Relaxed surfaces of S3O7F6N2 (P1)

Miller indices refer to the conventional cell with roughly a = 4.2 Å, b = 4.2 Å, c = 14.1 Å, alpha = 90.1°, beta = 97.1°, gamma = 90.5°. A slab's termination, or an adsorbate's site, needn't be the most stable one. Unless it was free, the lattice is the bulk crystal's, which may come from another functional.

A (001) slab (6 F, 2 N, 7 O and 3 S atoms), relaxed in r2SCAN+rVV10 with the first 7 atoms held:
18
Lattice="4.2386 0 0 -0.0805 4.2493 0 0 0 25.3351" pbc="T T F"
F 1.199 1.26 10.628
F 3.801 2.866 10.627
S 0.38 2.063 11.661
O 3.746 1.173 12.315
O 1.254 2.953 12.316
F 1.722 0.742 14.422
F 3.278 3.384 14.41
F 1.726 0.736 6.798
F 3.279 3.385 6.8
S 2.462 4.186 7.852
O 3.418 0.832 8.491
O 1.585 3.293 8.492
S 2.464 4.186 15.465
O 3.427 0.828 16.098
O 1.591 3.287 16.101
O 1.22 1.238 18.333
N 0.384 2.061 18.463
N 3.825 2.846 18.581

A (001) slab (6 F, 2 N, 7 O and 3 S atoms), relaxed in r2SCAN+rVV10 with the first 8 atoms held:
18
Lattice="4.2386 0 0 -0.0805 4.2493 0 0 0 25.5008" pbc="T T F"
F 3.442 0.791 10.595
F 0.759 3.433 10.583
S -0.055 4.233 11.623
O 0.904 0.871 12.273
O 3.312 3.338 12.272
O 2.944 1.306 14.483
N 2.094 2.116 14.59
N 1.284 2.89 14.708
F 2.915 1.306 6.762
F 1.283 2.906 6.76
S 2.098 2.107 7.814
O 1.222 1.213 8.454
O 2.974 3.001 8.454
F 3.258 3.415 16.995
F 1.685 0.751 17.062
S 2.451 4.184 18.079
O 3.411 0.823 18.722
O 1.594 3.269 18.715

A (10-3) slab (24 F, 8 N, 28 O and 12 S atoms), relaxed in r2SCAN+rVV10 with the first 29 atoms held:
72
Lattice="4.2501 0 0 -0.2573 17.7975 0 0 0 27.3215" pbc="T T F"
F 0.726 7.284 11.234
S -0.097 8.591 11.233
O 0.774 9.655 11.535
O 3.091 17.775 11.486
O 1.17 12.658 11.78
F 2.89 2.991 11.911
S 2.072 4.3 11.903
O 2.946 5.364 12.199
F 3.337 8.267 12.504
F 0.574 16.502 12.528
S 4.248 0.004 12.569
O 0.866 1.073 12.863
F 1.253 3.984 13.174
O 3.195 11.17 13.466
N 2.704 14.446 13.693
F 3.212 17.45 13.856
O 1.118 6.882 14.132
N 1.916 14.845 14.391
F 0.646 9.902 14.566
S 4.073 11.208 14.565
O 3.268 2.595 14.819
O 0.693 12.272 14.868
O 1.089 15.276 15.113
F 2.81 5.609 15.244
S 1.992 6.918 15.236
O 2.865 7.982 15.532
F 3.257 10.884 15.836
F 0.751 1.322 15.86
S 4.168 2.622 15.902
O 3.44 6.003 6.748
N 2.716 9.344 7.021
O 1.365 1.695 7.418
N 1.94 9.748 7.728
F 0.854 4.711 7.881
S 0.03 6.018 7.874
O 3.249 15.21 8.087
O 0.892 7.075 8.228
F 3.027 0.389 8.538
S 2.208 1.698 8.542
O 1.125 10.175 8.469
O 3.072 2.752 8.902
F 3.43 5.668 9.121
F 0.695 13.872 9.111
S -0.125 15.178 9.184
O 0.746 16.223 9.554
F 1.358 1.344 9.789
O 3.269 8.554 10.14
N 2.792 11.797 10.385
F 3.317 14.782 10.448
O 1.193 4.266 10.806
N 2 12.212 11.067
O 0.78 3.688 16.219
F 1.177 6.599 16.516
O 3.101 13.792 16.834
N 2.66 17.039 17.025
F 3.383 2.254 17.192
O 1.01 9.479 17.489
N 1.941 17.498 17.759
F 0.598 12.582 17.939
S 3.983 13.861 17.925
O 3.186 5.177 18.15
O 0.566 14.955 18.233
O 1.449 0.198 18.526
F 2.74 8.25 18.603
S 1.894 9.543 18.58
O 2.744 10.629 18.867
F 0.652 3.911 19.244
F 3.187 13.516 19.21
S 4.062 5.208 19.25
O 0.661 6.285 19.573
F 1.097 9.219 19.869
F 3.253 4.846 20.521

A (012) slab (18 F, 6 N, 21 O and 9 S atoms), relaxed in r2SCAN+rVV10 with the first 18 atoms held:
54
Lattice="4.2386 0 0 1.559 16.4004 0 0 0 23.4698" pbc="T T F"
F 4.736 9.377 10.427
F 2.678 4.976 10.565
F 0.598 0.641 10.722
O 4.342 12.604 10.94
O 3.076 7.83 11.192
O 0.986 3.491 11.37
O 4.71 15.55 11.522
S 3.926 8.86 11.636
N 3.492 12.935 11.687
S 1.859 4.513 11.789
F 3.076 10.136 11.814
S 4.022 0.17 11.947
F 1.041 5.814 11.936
F 3.201 1.468 12.101
N 2.682 13.237 12.409
O 4.801 8.758 12.735
O 2.732 4.418 12.89
O 0.662 0.078 13.043
F 4.768 7.257 6.807
F 2.764 2.744 6.905
F 2.223 14.832 7.064
O 4.276 10.375 7.262
O 3.174 5.613 7.492
O 1.117 1.242 7.757
O 4.825 13.303 7.877
S 3.985 6.649 7.994
N 3.474 10.727 8.055
S 1.967 2.294 8.153
F 3.091 7.887 8.229
F 1.121 3.581 8.263
S 1.431 14.346 8.304
F 4.817 15.626 8.445
N 2.705 11.048 8.812
O 0.628 6.524 9.083
O 2.85 2.246 9.247
O 2.319 14.28 9.391
F 4.598 11.616 14.136
F 2.566 7.208 14.237
F 0.521 2.864 14.39
O 4.351 14.743 14.551
O 2.91 10.059 14.797
O 0.859 5.709 14.974
O 3.05 1.368 15.118
S 3.752 11.065 15.312
N 3.537 15.114 15.325
S 1.72 6.722 15.441
F 2.904 12.34 15.503
S 3.909 2.381 15.59
F 0.896 8.019 15.586
F 3.081 3.677 15.728
N 2.761 15.459 16.062
O 4.593 10.918 16.429
O 2.565 6.609 16.559
O 0.508 2.273 16.713

A (011) slab (18 F, 6 N, 21 O and 9 S atoms), relaxed in r2SCAN+rVV10 with the first 21 atoms held:
54
Lattice="4.2386 0 0 1.6395 14.6419 0 0 0 26.478" pbc="T T F"
F 2.318 10.649 10.862
O 4.871 9.007 11.268
N 2.843 6.546 11.554
F 2.758 0.247 11.783
S 1.504 9.89 11.932
O 2.706 13.25 12.196
F 4.921 11.11 12.403
F 0.578 4.545 12.739
S 3.579 14.137 12.855
O 2.382 9.529 12.972
O 3.156 2.856 13.098
F 1.122 0.719 13.319
S 4.007 3.744 13.784
O 4.452 13.772 13.898
O 4.422 7.544 14.036
F 3.156 4.937 14.272
O 0.643 3.374 14.823
N 3.573 7.68 14.842
F 2.238 11.897 14.924
O 4.79 10.254 15.33
N 2.762 7.794 15.616
F 2.474 9.338 6.76
O 0.856 7.637 7.197
F 4.512 13.599 7.68
S 1.672 8.582 7.846
O 2.865 11.934 8.139
F 5.033 9.788 8.248
F 0.616 3.373 8.683
S 3.709 12.864 8.777
O 2.544 8.298 8.913
O 3.264 1.61 8.956
F 2.858 14.084 9.188
S 4.071 2.503 9.688
O 4.586 12.558 9.835
O 4.484 6.242 9.963
F 3.171 3.645 10.209
O 0.709 2.123 10.721
N 3.645 6.407 10.778
F 2.649 1.495 15.896
S 1.424 11.136 15.997
O 2.587 14.498 16.24
F 4.84 12.352 16.47
S 1.805 0.729 16.941
F 4.676 5.788 16.87
O 2.301 10.772 17.035
O 2.985 4.123 17.155
F 0.977 1.946 17.401
S 3.829 4.983 17.885
O 2.649 0.344 17.998
O 4.544 8.658 18.064
F 2.983 6.181 18.369
O 4.669 4.581 18.939
N 3.761 8.928 18.908
N 3.015 9.181 19.712

A (102) slab (24 F, 8 N, 28 O and 12 S atoms), relaxed in r2SCAN+rVV10 with the first 31 atoms held:
72
Lattice="4.2501 0 0 0.1443 17.3169 0 0 0 27.2928" pbc="T T F"
O 3.171 8.363 11.167
F 0.71 15.583 11.279
F 3.293 5.994 11.499
S 4.071 7.328 11.487
O 1.102 12.684 11.681
N 2.704 2.838 11.989
S 1.975 11.632 12.015
F 1.156 10.323 12.056
O 3.259 16.988 12.2
S 4.137 15.939 12.536
N 1.916 2.275 12.563
O 0.689 7.336 12.596
F 3.321 14.628 12.57
O 2.849 11.637 13.12
O 1.089 1.697 13.174
O 0.757 15.938 13.642
F 0.574 4.519 13.651
F 2.713 8.773 14.183
O 3.091 5.867 14.593
F 0.629 13.088 14.704
F 3.212 3.498 14.924
S 3.991 4.832 14.912
O 1.021 10.189 15.106
N 2.624 0.343 15.414
S 1.895 9.137 15.44
F 1.076 7.828 15.481
O 3.178 14.492 15.626
O 0.609 4.84 16.021
F 3.241 12.133 15.995
S 4.056 13.444 15.961
N 1.98 17.096 15.988
F 0.698 9.357 6.805
F 2.87 13.773 7.292
O 3.292 10.847 7.669
F 0.633 0.771 7.81
F 3.294 8.496 8.125
S 4.136 9.787 8.052
O 1.225 15.208 8.257
N 2.671 5.367 8.481
F 1.228 12.837 8.583
S 2.075 14.129 8.571
O 3.221 2.202 8.746
S 4.076 1.133 9.082
N 1.923 4.782 9.088
F 3.379 17.155 9.099
O 0.76 9.814 9.154
O 1.136 4.183 9.726
O 2.959 14.093 9.664
O 0.703 1.108 10.18
F 0.65 7.008 10.216
F 2.79 11.266 10.749
O 2.773 9.144 16.538
O 1.152 16.515 16.59
F 0.476 2.002 17.132
O 0.683 13.446 17.06
F 2.612 6.267 17.658
O 2.982 3.373 18.01
F 0.549 10.601 18.176
F 3.08 1.012 18.385
S 3.867 2.34 18.378
O 0.899 7.7 18.507
N 2.78 15.262 18.823
F 0.942 5.35 18.938
S 1.763 6.657 18.895
O 3.084 12.036 19.016
F 3.115 9.685 19.435
S 3.942 10.989 19.407
N 2.012 14.708 19.433
O 0.459 2.361 19.503
O 2.608 6.685 20.018
O 1.212 14.128 20.074
O 0.525 11.005 20.539

A (01-2) slab (18 F, 6 N, 21 O and 9 S atoms), relaxed in r2SCAN+rVV10 with the first 18 atoms held:
54
Lattice="4.2386 0 0 1.8812 16.3495 0 0 0 23.4828" pbc="T T F"
O 0.874 5.387 10.438
O 3.028 9.72 10.581
O 5.199 14.075 10.711
O 0.425 2.348 11.193
F 2.56 6.784 11.392
S 1.745 5.48 11.539
F 4.72 11.12 11.528
S 3.901 9.82 11.681
F 2.62 15.468 11.731
N 3.814 1.838 11.832
S 1.811 14.157 11.831
O 2.624 4.465 11.963
O 4.774 8.799 12.106
O 2.686 13.135 12.247
N 3.004 1.337 12.432
F 0.924 5.943 12.762
F 3.083 10.29 12.904
F 5.198 14.587 13.045
O 1.031 7.543 6.759
O 3.193 11.894 6.899
O 3.487 -0.001 7.035
O 4.578 4.478 7.49
F 2.688 8.958 7.743
S 1.862 7.661 7.886
F 4.858 13.317 7.86
S 4.038 12.019 8.015
S 0.066 0.034 8.178
F 0.884 1.343 8.156
N 3.769 3.977 8.184
O 2.72 6.652 8.367
O 4.902 11.011 8.489
O 2.803 15.343 8.593
N 2.998 3.491 8.846
F 1.004 8.152 9.078
F 3.191 12.511 9.215
F 3.423 0.425 9.392
O 0.795 3.209 14.101
O 2.93 7.555 14.239
O 5.129 11.871 14.39
O 0.424 0.16 14.79
F 2.516 4.568 15.061
S 1.68 3.277 15.191
F 4.664 8.894 15.209
S 3.814 7.611 15.331
F 2.629 13.232 15.322
S 1.775 11.953 15.481
N 5.715 15.999 15.453
O 2.54 2.242 15.606
O 4.662 6.56 15.734
O 2.621 10.912 15.909
N 4.926 15.499 16.083
F 0.881 3.739 16.434
F 3.02 8.073 16.576
F 5.222 12.454 16.71

A (010) slab (18 F, 6 N, 21 O and 9 S atoms), relaxed in r2SCAN+rVV10 with the first 18 atoms held:
54
Lattice="4.2386 0 0 1.7201 13.9968 0 0 0 26.0323" pbc="T T F"
O 4.957 13.378 11.049
O 0.713 5.798 11.083
F 0.658 1.101 11.196
F 2.399 7.488 11.171
S 4.087 0.032 11.963
S 1.584 6.451 11.975
F 3.237 1.032 12.777
F 5.001 7.482 12.779
O 2.463 5.804 12.865
O 2.444 13.373 12.85
O 2.786 9.59 13.202
O 4.503 3.595 13.307
F 4.479 11.278 13.283
N 3.653 3.491 14.118
S 3.66 10.247 14.09
N 2.843 3.376 14.892
F 2.842 11.284 14.89
O 4.533 9.596 14.983
O 5.047 13.413 6.712
O 0.918 5.668 6.813
F 2.54 7.421 6.866
F 0.688 1.179 6.965
S 4.137 0.055 7.668
S 1.736 6.395 7.697
F 5.099 7.443 8.421
F 3.242 1.003 8.504
O 2.605 5.823 8.645
O 2.491 13.39 8.554
O 2.919 9.547 8.918
F 4.58 11.26 9.006
O 4.518 3.552 9.077
S 3.765 10.228 9.814
N 3.685 3.464 9.909
F 2.921 11.26 10.59
N 2.889 3.365 10.698
O 4.634 9.597 10.725
O 4.895 5.809 15.326
O 4.815 13.394 15.302
F 2.342 7.499 15.424
F 0.539 1.088 15.484
S 3.94 0.031 16.234
S 1.522 6.463 16.223
F 3.091 1.037 17.041
F 4.932 7.49 17.023
O 2.391 5.816 17.122
O 2.267 13.352 17.134
O 2.63 9.653 17.43
O 4.652 3.475 17.471
F 4.353 11.298 17.657
N 3.868 3.497 18.357
S 3.497 10.229 18.379
N 3.123 3.51 19.199
O 4.334 9.505 19.246
F 2.686 11.236 19.225

A (10-2) slab (18 F, 6 N, 21 O and 9 S atoms), relaxed in r2SCAN+rVV10 with the first 18 atoms held:
54
Lattice="4.2501 0 0 -0.177 15.5415 0 0 0 24.24" pbc="T T F"
O 3.188 3.892 10.617
O 1.038 8.227 10.865
O 3.114 12.558 11.134
F 0.67 2.425 11.361
S 4.088 3.686 11.68
F 2.73 6.745 11.678
F 0.565 11.083 11.937
S 1.911 8.025 11.951
N 2.801 0.167 12.058
O 0.705 4.667 12.196
S 3.992 12.359 12.216
O 2.785 9.001 12.468
O 0.613 13.334 12.74
N 2.012 0.407 12.826
F 3.309 3.066 12.861
F 1.092 7.443 13.124
F 3.177 11.77 13.388
O 1.186 0.673 13.623
O 3.334 2.15 6.754
O 1.2 6.418 7.005
O 3.279 10.745 7.27
F 0.781 0.62 7.455
S 4.211 1.877 7.817
F 2.868 4.92 7.839
S 2.044 6.196 8.107
F 0.692 9.248 8.112
N 2.625 13.845 8.24
O 0.832 2.816 8.405
S 4.117 10.525 8.377
O 2.905 7.16 8.67
O 0.728 11.487 8.942
F 3.405 1.211 8.961
N 1.855 14.126 9.01
F 1.196 5.599 9.256
F 3.265 9.93 9.523
O 1.044 14.431 9.814
O 3.128 5.748 14.433
O 0.932 10.048 14.701
O 3.018 14.389 14.975
F 0.622 4.294 15.188
S 4.023 5.545 15.499
F 2.662 8.621 15.545
N 2.802 1.998 15.815
S 1.813 9.888 15.785
F 0.509 12.971 15.804
O 0.62 6.532 16.039
S 3.901 14.229 16.057
O 2.661 10.896 16.287
N 2.078 2.254 16.639
O 0.49 15.234 16.578
F 3.237 4.909 16.673
F 1.014 9.311 16.978
F 3.105 13.633 17.244
O 1.323 2.54 17.501

A (100) slab (18 F, 6 N, 21 O and 9 S atoms), relaxed in r2SCAN+rVV10 with the first 22 atoms held:
54
Lattice="4.2501 0 0 -0.0164 14.1021 0 0 0 26.4716" pbc="T T F"
F 2.81 2.052 11.006
F 3.337 5.869 10.958
O 1.118 3.738 11.125
O 0.774 7.535 11.259
S 1.992 2.981 11.929
N 2.784 9.901 11.972
F 1.173 1.857 12.6
F 0.654 12.177 12.608
N 1.996 9.687 12.747
O 3.171 13.813 12.776
O 2.865 3.521 12.892
F 0.646 5.56 13.572
O 1.17 9.479 13.562
S 4.071 13.064 13.558
O 3.195 7.235 13.695
F 3.293 11.904 14.216
S 4.073 6.482 14.498
O 0.689 13.61 14.524
F 2.73 1.535 15.212
F 3.257 5.352 15.164
O 1.038 3.221 15.331
O 0.693 7.018 15.465
F 2.926 2.621 6.729
O 1.289 4.355 6.9
S 2.123 3.535 7.682
N 2.749 10.344 7.713
F 1.259 2.401 8.284
F 0.733 12.739 8.362
N 1.99 10.176 8.528
O 3.298 0.297 8.578
O 2.995 3.999 8.685
S 4.162 13.608 9.341
F 0.742 6.062 9.378
O 1.191 10.015 9.381
O 3.297 7.738 9.467
F 3.362 12.44 9.955
O 0.803 0.005 10.325
S 4.161 6.99 10.29
S 1.902 2.454 16.137
N 2.748 9.383 16.14
F 1.076 1.329 16.791
N 1.99 9.17 16.945
F 0.579 11.667 16.85
O 3.088 13.297 16.975
O 2.763 2.988 17.115
O 1.2 8.962 17.794
S 3.976 12.559 17.783
F 0.57 5.008 17.882
O 3.082 6.65 17.875
F 3.187 11.398 18.428
S 3.947 5.953 18.74
O 0.57 13.113 18.762
F 3.136 4.828 19.424
O 0.517 6.55 19.714

A (101) slab (18 F, 6 N, 21 O and 9 S atoms), relaxed in r2SCAN+rVV10 with the first 18 atoms held:
54
Lattice="4.2501 0 0 0.064 15.2123 0 0 0 24.8764" pbc="T T F"
N 2.784 7.625 10.699
F 0.646 3.011 11.037
N 1.996 7.205 11.385
F 2.794 13.901 11.5
O 3.195 4.586 11.618
F 0.654 9.636 11.94
O 1.038 0.277 12.081
O 1.17 6.78 12.111
S 4.073 3.641 12.181
F 3.257 2.371 12.51
O 3.171 11.162 12.554
S 1.975 14.539 12.644
F 1.156 13.273 12.978
S 4.071 10.226 13.098
O 0.693 3.888 13.259
F 3.293 8.929 13.41
O 2.849 14.792 13.719
O 0.689 10.484 14.177
N 2.745 9.261 6.726
F 0.716 4.698 7.098
N 1.99 8.87 7.464
F 2.807 0.371 7.561
O 3.302 6.292 7.714
F 0.718 11.35 8.02
O 1.167 1.992 8.178
O 1.196 8.472 8.24
S 4.16 5.32 8.264
F 3.322 4.057 8.56
S 2.012 1.006 8.725
O 3.265 12.882 8.684
F 1.222 14.968 9.027
S 4.149 11.917 9.204
O 0.789 5.53 9.342
F 3.352 10.623 9.476
O 2.894 1.214 9.801
O 0.777 12.131 10.282
N 2.74 5.98 14.565
F 0.567 1.342 14.987
N 1.985 5.558 15.286
O 3.103 2.923 15.495
F 2.694 12.236 15.45
F 0.568 7.974 15.886
O 1.198 5.127 16.049
O 0.985 13.821 15.972
S 3.96 1.984 16.103
F 3.131 0.72 16.414
O 3.073 9.502 16.449
S 1.848 12.883 16.573
F 1.025 11.619 16.9
S 3.962 8.575 17.029
O 0.54 2.247 17.206
F 3.176 7.278 17.328
O 2.693 13.152 17.664
O 0.554 8.84 18.122

A (10-1) slab (18 F, 6 N, 21 O and 9 S atoms), relaxed in r2SCAN+rVV10 with the first 22 atoms held:
54
Lattice="4.2501 0 0 -0.0967 14.2213 0 0 0 26.6575" pbc="T T F"
O 3.275 8.692 10.971
O 2.946 4.908 11.302
F 0.726 7.056 11.349
F 1.253 3.231 11.516
S 4.153 8.21 11.96
O 3.268 1.234 12.318
F 0.654 13.842 12.641
O 0.774 9.009 12.726
N 2.784 11.48 12.707
F 3.337 7.329 12.931
S 4.168 0.749 13.287
N 1.996 11.504 13.511
O 1.118 5.342 13.721
O 0.786 1.556 14.048
F 2.81 3.696 14.106
F 3.293 14.057 14.259
O 1.17 11.547 14.351
S 1.992 4.856 14.713
O 3.195 9.442 15.142
O 2.865 5.658 15.473
F 0.646 7.806 15.52
F 1.173 3.981 15.687
O 3.455 7.982 6.749
F 0.844 6.283 7.118
S 0.035 7.44 7.746
O 3.391 0.572 8.132
F 0.746 13.139 8.411
N 2.783 10.692 8.53
O 0.903 8.185 8.568
F 3.421 6.539 8.661
S 0.02 0.034 9.088
N 2.011 10.756 9.346
O 1.221 4.573 9.533
O 0.892 0.794 9.894
F 2.909 2.936 9.953
F 3.373 13.316 10.021
O 1.199 10.837 10.199
S 2.082 4.096 10.54
S 4.062 8.949 16.134
O 3.207 1.983 16.491
F 0.701 0.384 16.841
N 2.794 12.217 16.81
O 0.666 9.743 16.925
F 3.238 8.057 17.087
S 4.098 1.507 17.47
N 2.066 12.23 17.669
O 0.992 6.051 17.898
O 0.692 2.321 18.25
F 3.312 0.584 18.431
F 2.725 4.472 18.378
O 1.307 12.26 18.573
S 1.865 5.638 18.922
O 2.701 6.494 19.661
F 1.061 4.775 19.922

A (113) slab (30 F, 10 N, 35 O and 15 S atoms), relaxed in r2SCAN+rVV10 with the first 36 atoms held:
90
Lattice="6.059 0 0 -1.8619 17.295 0 0 0 25.6497" pbc="T T F"
O -0.017 2.428 11.227
O 4.199 14.915 11.409
O 1.855 4.94 11.529
F 1.882 0.047 11.631
F 4.176 0.057 11.637
O 3.018 2.148 11.611
N 3.029 5.037 11.577
N 4.149 5.143 11.632
O 4.218 10.108 11.589
F 0.028 12.534 11.815
F 2.322 12.535 11.813
O 1.174 14.634 11.796
F 0.087 7.678 11.99
F 2.379 7.761 12.004
O 1.163 9.817 11.97
S 3.024 0.889 12.241
S 1.176 13.372 12.421
S 1.2 8.559 12.601
O 3.02 0.681 13.633
O 1.178 13.169 13.815
O 4.892 3.194 13.935
O -0.003 0.402 14.017
N 0.008 3.291 13.983
N 1.127 3.397 14.038
O 1.196 8.362 13.995
F -0.707 15.606 14.042
F 3.058 15.596 14.037
F -0.7 10.789 14.219
F 3.066 10.788 14.221
O 4.211 12.887 14.202
F 3.125 5.932 14.396
F -0.643 6.015 14.409
O 4.201 8.071 14.376
S 4.2 16.438 14.647
S 4.213 11.626 14.827
S 4.237 6.813 15.006
F 4.149 3.785 6.723
F 1.887 3.416 6.796
O 2.679 5.665 6.876
F 0.046 16.075 6.934
O 3.139 0.825 7.05
F 2.336 15.98 6.968
F 0.044 11.143 7.172
F 2.331 11.197 7.164
O 1.139 13.27 7.208
S 2.911 4.391 7.426
S 1.215 16.829 7.61
S 1.171 11.995 7.804
O 3.005 4.103 8.8
O 4.935 6.631 8.802
N 0.023 6.77 9.043
O 1.181 16.552 8.989
F 1.148 1.782 9.234
F 4.919 1.791 9.21
O 0.009 3.881 9.193
O 1.181 11.755 9.19
N 1.116 6.92 9.271
F -0.711 14.26 9.408
F 3.061 14.258 9.403
O 4.203 16.357 9.371
O 4.193 11.526 9.535
F 3.109 9.394 9.587
F -0.665 9.462 9.603
S 0 2.629 9.838
S 4.203 15.104 10.017
S 4.218 10.28 10.195
O 4.201 16.234 16.038
O 1.871 1.456 16.247
O 4.215 11.427 16.219
O 1.192 15.919 16.223
N 3.031 1.536 16.437
O 4.237 6.618 16.398
O 1.191 11.147 16.394
N 4.14 1.617 16.619
O 1.21 6.229 16.593
F -0.044 13.903 16.573
F 0.046 9.078 16.753
F 2.338 9.078 16.753
F 0.073 4.148 16.903
S 1.192 10.006 17.223
S 0.823 15.003 17.229
F 2.327 4.247 17.319
S 1.086 5.155 17.499
F 2.034 14.09 17.509
O 0.23 15.358 18.454
O 1.193 10.036 18.627
O 3.135 16.598 18.836
N 5.823 0.146 18.866
N 0.548 0.952 18.904
O 0.826 5.291 18.872

A (01-1) slab (18 F, 6 N, 21 O and 9 S atoms), relaxed in r2SCAN+rVV10 with the first 19 atoms held:
54
Lattice="4.2386 0 0 1.8006 14.6134 0 0 0 26.4349" pbc="T T F"
O 2.624 5.263 11.089
F 0.924 6.893 11.495
N 3.814 2.686 11.616
O 5.118 13.038 11.554
F 0.739 0.027 12.195
N 3.004 2.35 12.322
O 2.947 8.787 12.513
S 1.73 13.395 12.618
F 4.64 10.379 13.081
O 2.605 12.509 13.276
O 0.793 4.555 13.452
S 3.821 9.158 13.553
F 5.118 14.115 13.687
F 2.479 6.145 14.028
O 4.694 8.275 14.218
S 1.665 4.919 14.496
F 3.003 9.917 14.62
O 0.345 1.8 14.94
O 2.543 4.042 15.159
O 4.449 4.311 6.739
O 5.252 14.355 7.423
N 3.683 3.918 7.543
F 0.85 1.308 8.195
N 2.95 3.536 8.309
O 3.094 9.986 8.402
S 0.033 0.04 8.525
F 4.763 11.596 8.985
O 2.691 13.737 9.165
O 0.892 5.792 9.369
S 3.94 10.378 9.454
F 3.394 0.703 9.615
F 2.574 7.373 9.972
O 4.802 9.512 10.157
S 1.753 6.148 10.424
F 3.097 11.149 10.497
O 0.424 3.023 10.871
F 0.845 5.671 15.569
N 3.74 1.449 15.684
O 5.028 11.827 15.673
F 2.521 13.373 16.262
N 2.938 1.101 16.393
O 2.827 7.586 16.591
S 1.668 12.169 16.718
F 4.559 9.113 17.225
O 2.512 11.256 17.381
O 0.628 3.34 17.537
S 3.704 7.899 17.646
F 5.11 12.942 17.79
F 2.372 4.84 18.191
O 4.545 6.972 18.291
S 1.504 3.629 18.6
F 2.904 8.647 18.737
O 2.331 2.689 19.243
F 0.705 4.38 19.692

A (10-4) slab (24 F, 8 N, 28 O and 12 S atoms), relaxed in r2SCAN+rVV10 with the first 35 atoms held:
72
Lattice="4.2501 0 0 -0.3376 20.6854 0 0 0 26.1072" pbc="T T F"
F 3.257 11.27 10.705
S 1.992 7.259 10.751
O 2.865 8.357 10.872
N 2.624 17.56 10.883
O 3.268 2.926 11.036
F 2.81 5.968 10.97
O 3.114 14.291 11.186
N 1.835 18.066 11.508
S 4.168 3.126 12.1
F 1.173 7.151 12.056
O 0.786 4.229 12.218
O 1.009 18.608 12.151
F 0.751 1.837 12.269
S 3.992 14.505 12.265
O 0.613 15.604 12.393
O 1.038 10.166 12.535
F 0.565 13.216 12.477
F 3.389 2.986 13.427
S 1.911 10.379 13.619
F 3.177 14.39 13.572
O 2.785 11.477 13.739
F 2.73 9.088 13.837
N 2.543 20.681 13.75
O 3.188 6.046 13.903
O 3.034 17.411 14.054
N 2.093 0.501 14.375
F 1.092 10.271 14.923
O 1.266 1.043 15.018
S 4.088 6.246 14.968
F 0.67 4.957 15.136
O 0.705 7.349 15.085
S 3.912 17.626 15.133
F 0.485 16.337 15.344
O 0.533 18.725 15.26
O 0.957 13.286 15.403
O 1.341 4.048 6.739
S 2.176 4.209 7.859
F 2.986 2.904 8.045
N 2.542 14.54 7.988
O 3.044 5.296 8.077
O 3.111 20.563 8.09
O 3.235 11.214 8.306
N 1.77 15.059 8.621
F 1.312 4.031 9.136
S 0.073 0.023 9.18
O 0.959 15.604 9.285
F 0.553 19.405 9.32
O 0.946 1.111 9.381
S -0.158 11.408 9.403
F 0.662 10.115 9.611
O 0.711 12.504 9.573
O 1.111 7.047 9.677
F 3.173 20.517 10.49
F 3.312 6.1 16.306
S 1.825 13.502 16.487
F 3.108 17.508 16.457
N 2.855 3.082 16.643
O 2.677 14.615 16.632
F 2.665 12.223 16.708
O 3.099 9.117 16.776
O 2.974 20.563 16.941
N 2.13 3.659 17.281
F 1.009 13.368 17.797
O 1.374 4.277 17.947
S 3.972 9.315 17.861
S 4.194 0.071 18.017
O 0.57 10.427 18.022
F 0.564 8.032 18.052
O 0.769 1.195 18.209
F 0.476 19.487 18.173
F 3.16 9.145 19.17
F 3.058 20.536 19.332

A (11-4) slab (30 F, 10 N, 35 O and 15 S atoms), relaxed in r2SCAN+rVV10 with the first 36 atoms held:
90
Lattice="6.059 0 0 1.224 17.5874 0 0 0 25.2399" pbc="T T F"
S 3.045 5.401 10.553
S 3.038 10.218 10.624
S 3.04 15.032 10.696
F 4.225 4.599 11.145
O 3.042 6.679 11.144
N 2.957 1.689 11.179
F 1.933 4.563 11.22
F 4.184 9.394 11.249
O 3.04 11.493 11.22
O 0.663 1.532 11.343
N 1.837 1.606 11.264
F 1.89 9.396 11.251
F 1.898 14.205 11.326
F 4.192 14.214 11.318
O 3.037 16.306 11.296
O 6.047 6.96 11.531
O 6.073 11.782 11.601
O 6.072 16.593 11.674
S 6.083 7.201 12.918
S 6.075 12.017 12.99
S 6.078 16.832 13.061
N 5.995 3.489 13.544
F 1.203 6.399 13.51
O 6.079 8.479 13.509
N 4.875 3.406 13.629
F 4.971 6.363 13.586
F 1.162 11.194 13.615
F 4.928 11.196 13.617
O 6.077 13.293 13.586
O 4.85 0.518 13.662
O 3.701 3.332 13.708
F 1.171 16.014 13.683
F 4.936 16.005 13.692
O 3.025 8.76 13.897
O 1.826 0.805 14.04
O 3.052 13.582 13.967
O 5.791 3.547 6.842
O 6.077 8.509 6.86
O 6.067 13.365 6.936
S 5.993 3.643 8.228
S 6.068 8.517 8.265
S 6.069 13.346 8.341
F 1.161 2.781 8.608
F 1.153 7.604 8.766
F 4.917 7.605 8.753
F 1.157 12.423 8.816
F 4.922 12.426 8.819
N 6.086 17.379 8.81
N 7.21 17.437 8.765
F 4.95 2.747 8.939
O 6.079 4.852 8.949
O 4.909 17.321 8.855
O 6.063 9.678 9.064
O 3.011 5.162 9.168
O 3.036 9.986 9.237
O 6.073 14.492 9.161
O 3.035 14.793 9.311
S 3.046 8.985 15.284
S 1.835 1.041 15.424
S 3.058 13.809 15.353
N 2.985 5.298 15.868
F 1.919 8.147 15.935
F 4.211 8.166 15.89
O 3.046 10.253 15.9
O 1.837 2.31 16.038
N 1.874 5.198 16.021
F 1.916 12.982 15.992
F 4.203 12.978 15.984
O 3.063 15.078 15.966
F 0.695 0.216 16.068
F 2.983 0.215 16.055
O 0.708 5.107 16.18
O 6.08 10.47 16.273
O 4.853 2.533 16.431
O 6.097 15.28 16.351
S 6.092 10.779 17.645
S 6.114 15.599 17.72
S 4.789 2.849 17.8
O 6.139 12.082 18.177
O 6.133 16.907 18.242
O 4.647 4.146 18.329
F 1.14 9.944 18.324
F 4.909 10.037 18.318
N 5.792 7.074 18.386
F 1.199 14.806 18.393
F 4.966 14.829 18.414
F 3.708 1.958 18.456
F 5.991 2.178 18.507
O 3.491 7.034 18.537
N 4.669 7.047 18.461
